Relaxed crystal structures

GaZr6N4 (Cmcm), relaxed in PBEsol:
{"group": "Cmcm", "cell": {"a": 3.313, "b": 10.909, "c": 17.033}, "sites": [["Ga", "4c", 0, 0.1592, 0.25], ["Zr", "4a", 0, 0, 0], ["Zr", "4c", 0, 0.8535, 0.25], ["Zr", "8f", 0, 0.2765, 0.0801], ["Zr", "8f", 0, 0.4636, 0.6485], ["N", "8f", 0, 0.0939, 0.6209], ["N", "8f", 0, 0.3614, 0.5385]]}

GaZr6N4 (P63/mmc), relaxed in r2SCAN:
{"group": "P6_3/mmc", "cell": {"a": 3.234, "c": 35.486}, "sites": [["Ga", "2b", 0, 0, 0.25], ["Zr", "4f", "1/3", "2/3", 0.0376], ["Zr", "4e", 0, 0, 0.1128], ["Zr", "4f", "2/3", "1/3", 0.187], ["N", "4f", "2/3", "1/3", 0.0768], ["N", "4f", "1/3", "2/3", 0.1499]]}
